Relaxed structures from a DFT study of Co on W's site in W (Im-3m)

They can include metastable forms and reference structures, such as a clean host or a free molecule. Learned potentials proposed many of the starting structures, and made any amorphous part.

A periodic cell (CoW215, net moment 2.3 μB), relaxed in r2SCAN:
216
Lattice="-9.507 9.507 9.507 9.507 -9.507 9.507 9.507 9.507 -9.507" pbc="T T T"
W 7.927 7.927 -7.927
W 6.339 6.339 -6.339
W 9.507 6.342 -6.342
W 6.342 9.507 -6.342
W 4.753 4.753 -4.753
W 7.923 4.755 -4.755
W 11.091 4.755 -4.755
W 4.755 7.923 -4.755
W 7.923 7.923 -4.755
W 4.755 11.091 -4.755
W 3.168 3.168 -3.168
W 6.337 3.169 -3.169
W 9.507 3.169 -3.169
W 12.677 3.169 -3.169
W 3.169 6.337 -3.169
W 6.338 6.338 -3.17
W 9.507 6.339 -3.171
W 3.169 9.507 -3.169
W 6.339 9.507 -3.171
W 3.169 12.677 -3.169
W 1.58 1.58 -1.58
W 4.752 1.584 -1.584
W 7.922 1.584 -1.584
W 11.092 1.584 -1.584
W 14.262 1.584 -1.584
W 1.584 4.752 -1.584
W 4.752 4.752 -1.584
W 7.922 4.753 -1.585
W 11.092 4.753 -1.585
W 1.584 7.922 -1.584
W 4.753 7.922 -1.585
W 7.923 7.923 -1.585
W 1.584 11.092 -1.584
W 4.753 11.092 -1.585
W 1.584 14.262 -1.584
Co 0 0 0
W 3.137 0 0
W 6.328 0 0
W 9.507 0 0
W 12.686 0 0
W 15.877 0 0
W 0 3.137 0
W 3.165 3.165 0
W 6.336 3.168 0
W 9.507 3.169 0
W 12.678 3.168 0
W 0 6.328 0
W 3.168 6.336 0
W 6.338 6.338 0
W 9.507 6.338 0
W 0 9.507 0
W 3.169 9.507 0
W 6.338 9.507 0
W 0 12.686 0
W 3.168 12.678 0
W 0 15.877 0
W 1.58 -1.58 1.58
W 4.752 -1.584 1.584
W 7.922 -1.584 1.584
W 11.092 -1.584 1.584
W 14.262 -1.584 1.584
W -1.58 1.58 1.58
W 1.58 1.58 1.58
W 4.752 1.584 1.584
W 7.922 1.584 1.584
W 11.092 1.584 1.584
W 14.262 1.584 1.584
W -1.584 4.752 1.584
W 1.584 4.752 1.584
W 4.752 4.752 1.584
W 7.922 4.753 1.585
W 11.092 4.753 1.585
W -1.584 7.922 1.584
W 1.584 7.922 1.584
W 4.753 7.922 1.585
W 7.923 7.923 1.585
W -1.584 11.092 1.584
W 1.584 11.092 1.584
W 4.753 11.092 1.585
W -1.584 14.262 1.584
W 1.584 14.262 1.584
W 0 0 3.137
W 3.168 -3.168 3.168
W 6.337 -3.169 3.169
W 9.507 -3.169 3.169
W 12.677 -3.169 3.169
W 3.165 0 3.165
W 6.336 0 3.168
W 9.507 0 3.169
W 12.678 0 3.168
W -3.168 3.168 3.168
W 0 3.165 3.165
W 3.168 3.168 3.168
W 6.337 3.169 3.169
W 9.507 3.169 3.169
W 12.677 3.169 3.169
W -3.169 6.337 3.169
W 0 6.336 3.168
W 3.169 6.337 3.169
W 6.338 6.338 3.17
W 9.507 6.339 3.171
W -3.169 9.507 3.169
W 0 9.507 3.169
W 3.169 9.507 3.169
W 6.339 9.507 3.171
W -3.169 12.677 3.169
W 0 12.678 3.168
W 3.169 12.677 3.169
W 4.753 -4.753 4.753
W 7.923 -4.755 4.755
W 11.091 -4.755 4.755
W 1.584 -1.584 4.752
W 4.752 -1.584 4.752
W 7.922 -1.585 4.753
W 11.092 -1.585 4.753
W -1.584 1.584 4.752
W 1.584 1.584 4.752
W 4.752 1.584 4.752
W 7.922 1.585 4.753
W 11.092 1.585 4.753
W -4.753 4.753 4.753
W -1.584 4.752 4.752
W 1.584 4.752 4.752
W 4.753 4.753 4.753
W 7.923 4.755 4.755
W 11.091 4.755 4.755
W -4.755 7.923 4.755
W -1.585 7.922 4.753
W 1.585 7.922 4.753
W 4.755 7.923 4.755
W 7.923 7.923 4.755
W -4.755 11.091 4.755
W -1.585 11.092 4.753
W 1.585 11.092 4.753
W 4.755 11.091 4.755
W 6.339 -6.339 6.339
W 9.507 -6.342 6.342
W 3.169 -3.169 6.337
W 6.338 -3.17 6.338
W 9.507 -3.171 6.339
W 0 0 6.328
W 3.168 0 6.336
W 6.338 0 6.338
W 9.507 0 6.338
W -3.169 3.169 6.337
W 0 3.168 6.336
W 3.169 3.169 6.337
W 6.338 3.17 6.338
W 9.507 3.171 6.339
W -6.339 6.339 6.339
W -3.17 6.338 6.338
W 0 6.338 6.338
W 3.17 6.338 6.338
W 6.339 6.339 6.339
W 9.507 6.342 6.342
W -6.342 9.507 6.342
W -3.171 9.507 6.339
W 0 9.507 6.338
W 3.171 9.507 6.339
W 6.342 9.507 6.342
W 7.927 -7.927 7.927
W 4.755 -4.755 7.923
W 7.923 -4.755 7.923
W 1.584 -1.584 7.922
W 4.753 -1.585 7.922
W 7.923 -1.585 7.923
W -1.584 1.584 7.922
W 1.584 1.584 7.922
W 4.753 1.585 7.922
W 7.923 1.585 7.923
W -4.755 4.755 7.923
W -1.585 4.753 7.922
W 1.585 4.753 7.922
W 4.755 4.755 7.923
W 7.923 4.755 7.923
W -7.927 7.927 7.927
W -4.755 7.923 7.923
W -1.585 7.923 7.923
W 1.585 7.923 7.923
W 4.755 7.923 7.923
W 7.927 7.927 7.927
W 6.342 -6.342 9.507
W 3.169 -3.169 9.507
W 6.339 -3.171 9.507
W 0 0 9.507
W 3.169 0 9.507
W 6.338 0 9.507
W -3.169 3.169 9.507
W 0 3.169 9.507
W 3.169 3.169 9.507
W 6.339 3.171 9.507
W -6.342 6.342 9.507
W -3.171 6.339 9.507
W 0 6.338 9.507
W 3.171 6.339 9.507
W 6.342 6.342 9.507
W 4.755 -4.755 11.091
W 1.584 -1.584 11.092
W 4.753 -1.585 11.092
W -1.584 1.584 11.092
W 1.584 1.584 11.092
W 4.753 1.585 11.092
W -4.755 4.755 11.091
W -1.585 4.753 11.092
W 1.585 4.753 11.092
W 4.755 4.755 11.091
W 3.169 -3.169 12.677
W 0 0 12.686
W 3.168 0 12.678
W -3.169 3.169 12.677
W 0 3.168 12.678
W 3.169 3.169 12.677
W 1.584 -1.584 14.262
W -1.584 1.584 14.262
W 1.584 1.584 14.262
W 0 0 15.877
